Relaxed structures: AuTlS2

In AuTlS2, one Au atom in 8 was replaced by Co, Ni or Ag. All runs used one cell of 32 atoms, in which the atoms and the lattice relaxed.

AuTlS2 (P4/mbm), relaxed in r2SCAN:
{"group": "P4/mbm", "cell": {"a": 7.587, "c": 3.502}, "sites": [["Au", "2d", 0, 0.5, 0], ["S", "4h", 0.1482, 0.6482, 0.5], ["Tl", "2a", 0, 0, 0]]}

AuTlS2 (P4/mbm), relaxed in PBEsol:
{"group": "P4/mbm", "cell": {"a": 7.407, "c": 3.485}, "sites": [["Au", "2d", 0, 0.5, 0], ["S", "4h", 0.1511, 0.6511, 0.5], ["Tl", "2a", 0, 0, 0]]}

AuTlS2 (P4/mbm), relaxed in r2SCAN+rVV10:
{"group": "P4/mbm", "cell": {"a": 7.455, "c": 3.491}, "sites": [["Au", "2d", 0, 0.5, 0], ["S", "4h", 0.1511, 0.6511, 0.5], ["Tl", "2a", 0, 0, 0]]}

Co substituting for Au in AuTlS2 (P4/mbm), 1 in 8, spin-polarized, relaxed in r2SCAN:
{"group": "Immm", "cell": {"a": 10.708, "b": 10.712, "c": 13.921}, "sites": [["Au", "2a", 0, 0, 0], ["Au", "2b", 0, 0.5, 0.5], ["Au", "2d", 0, 0.5, 0], ["Au", "4i", 0, 0, 0.254], ["Au", "4j", 0, 0.5, 0.2499], ["Co", "2c", 0, 0, 0.5], ["S", "8l", 0, 0.3509, 0.125], ["S", "8l", 0, 0.3509, 0.3749], ["S", "8m", 0.1414, 0, 0.3843], ["S", "8m", 0.1479, 0, 0.1266], ["Tl", "8k", 0.25, 0.25, 0.25], ["Tl", "8n", 0.2497, 0.2488, 0]]}

Co substituting for Au in AuTlS2 (P4/mbm), 1 in 8, spin-polarized, relaxed in PBEsol:
{"group": "Immm", "cell": {"a": 10.412, "b": 10.444, "c": 13.849}, "sites": [["Au", "2a", 0, 0, 0], ["Au", "2b", 0, 0.5, 0.5], ["Au", "2c", 0, 0, 0.5], ["Au", "4i", 0, 0, 0.2498], ["Au", "4j", 0, 0.5, 0.2458], ["Co", "2d", 0, 0.5, 0], ["S", "8l", 0, 0.3491, 0.3735], ["S", "8l", 0, 0.3576, 0.1144], ["S", "8m", 0.1527, 0, 0.3747], ["S", "8m", 0.1528, 0, 0.125], ["Tl", "8k", 0.25, 0.25, 0.25], ["Tl", "8n", 0.2483, 0.253, 0]]}

Co substituting for Au in AuTlS2 (P4/mbm), 1 in 8, spin-polarized, relaxed in r2SCAN+rVV10:
{"group": "Immm", "cell": {"a": 10.513, "b": 10.532, "c": 13.876}, "sites": [["Au", "2a", 0, 0, 0], ["Au", "2b", 0, 0.5, 0.5], ["Au", "2d", 0, 0.5, 0], ["Au", "4i", 0, 0, 0.254], ["Au", "4j", 0, 0.5, 0.2499], ["Co", "2c", 0, 0, 0.5], ["S", "8l", 0, 0.348, 0.125], ["S", "8l", 0, 0.3482, 0.3748], ["S", "8m", 0.1441, 0, 0.3843], ["S", "8m", 0.1509, 0, 0.1266], ["Tl", "8k", 0.25, 0.25, 0.25], ["Tl", "8n", 0.2499, 0.2488, 0]]}

Ni substituting for Au in AuTlS2 (P4/mbm), 1 in 8, relaxed in r2SCAN:
{"group": "Immm", "cell": {"a": 10.609, "b": 10.671, "c": 13.895}, "sites": [["Au", "2a", 0, 0, 0], ["Au", "2b", 0, 0.5, 0.5], ["Au", "2c", 0, 0, 0.5], ["Au", "4i", 0, 0, 0.2499], ["Au", "4j", 0, 0.5, 0.2456], ["Ni", "2d", 0, 0.5, 0], ["S", "8l", 0, 0.3517, 0.3733], ["S", "8l", 0, 0.359, 0.115], ["S", "8m", 0.1506, 0, 0.125], ["S", "8m", 0.1506, 0, 0.375], ["Tl", "8k", 0.25, 0.25, 0.25], ["Tl", "8n", 0.2419, 0.2573, 0]]}

Ni substituting for Au in AuTlS2 (P4/mbm), 1 in 8, relaxed in PBEsol:
{"group": "Immm", "cell": {"a": 10.359, "b": 10.423, "c": 13.83}, "sites": [["Au", "2a", 0, 0, 0], ["Au", "2b", 0, 0.5, 0.5], ["Au", "2c", 0, 0, 0.5], ["Au", "4i", 0, 0, 0.2499], ["Au", "4j", 0, 0.5, 0.2458], ["Ni", "2d", 0, 0.5, 0], ["S", "8l", 0, 0.3489, 0.3734], ["S", "8l", 0, 0.3572, 0.1144], ["S", "8m", 0.1536, 0, 0.3749], ["S", "8m", 0.1536, 0, 0.125], ["Tl", "8k", 0.25, 0.25, 0.25], ["Tl", "8n", 0.2425, 0.257, 0]]}

Ni substituting for Au in AuTlS2 (P4/mbm), 1 in 8, relaxed in r2SCAN+rVV10:
{"group": "Immm", "cell": {"a": 10.423, "b": 10.484, "c": 13.85}, "sites": [["Au", "2a", 0, 0, 0], ["Au", "2b", 0, 0.5, 0.5], ["Au", "2c", 0, 0, 0.5], ["Au", "4i", 0, 0, 0.2498], ["Au", "4j", 0, 0.5, 0.2457], ["Ni", "2d", 0, 0.5, 0], ["S", "8l", 0, 0.3485, 0.3735], ["S", "8l", 0, 0.3563, 0.1151], ["S", "8m", 0.1535, 0, 0.3749], ["S", "8m", 0.1537, 0, 0.125], ["Tl", "8k", 0.25, 0.25, 0.25], ["Tl", "8n", 0.2439, 0.2561, 0]]}

Ag substituting for Au in AuTlS2 (P4/mbm), 1 in 8, relaxed in r2SCAN:
{"group": "Immm", "cell": {"a": 10.666, "b": 10.75, "c": 14.017}, "sites": [["Ag", "2d", 0, 0.5, 0], ["Au", "2a", 0, 0, 0], ["Au", "2b", 0, 0.5, 0.5], ["Au", "2c", 0, 0, 0.5], ["Au", "4i", 0, 0, 0.2501], ["Au", "4j", 0, 0.5, 0.2507], ["S", "8l", 0, 0.351, 0.1267], ["S", "8l", 0, 0.3517, 0.3752], ["S", "8m", 0.1489, 0, 0.125], ["S", "8m", 0.1491, 0, 0.3751], ["Tl", "8k", 0.25, 0.25, 0.25], ["Tl", "8n", 0.2492, 0.2501, 0]]}

Ag substituting for Au in AuTlS2 (P4/mbm), 1 in 8, relaxed in PBEsol:
{"group": "Immm", "cell": {"a": 10.403, "b": 10.514, "c": 13.948}, "sites": [["Ag", "2d", 0, 0.5, 0], ["Au", "2a", 0, 0, 0], ["Au", "2b", 0, 0.5, 0.5], ["Au", "2c", 0, 0, 0.5], ["Au", "4i", 0, 0, 0.2501], ["Au", "4j", 0, 0.5, 0.2506], ["S", "8l", 0, 0.3486, 0.1264], ["S", "8l", 0, 0.3492, 0.3752], ["S", "8m", 0.1519, 0, 0.125], ["S", "8m", 0.152, 0, 0.3751], ["Tl", "8k", 0.25, 0.25, 0.25], ["Tl", "8n", 0.2489, 0.2504, 0]]}

Ag substituting for Au in AuTlS2 (P4/mbm), 1 in 8, relaxed in r2SCAN+rVV10:
{"group": "Immm", "cell": {"a": 10.47, "b": 10.565, "c": 13.974}, "sites": [["Ag", "2d", 0, 0.5, 0], ["Au", "2a", 0, 0, 0], ["Au", "2b", 0, 0.5, 0.5], ["Au", "2c", 0, 0, 0.5], ["Au", "4i", 0, 0, 0.25], ["Au", "4j", 0, 0.5, 0.2507], ["S", "8l", 0, 0.348, 0.1267], ["S", "8l", 0, 0.3489, 0.3753], ["S", "8m", 0.152, 0, 0.125], ["S", "8m", 0.1521, 0, 0.3751], ["Tl", "8k", 0.25, 0.25, 0.25], ["Tl", "8n", 0.2491, 0.2501, 0]]}
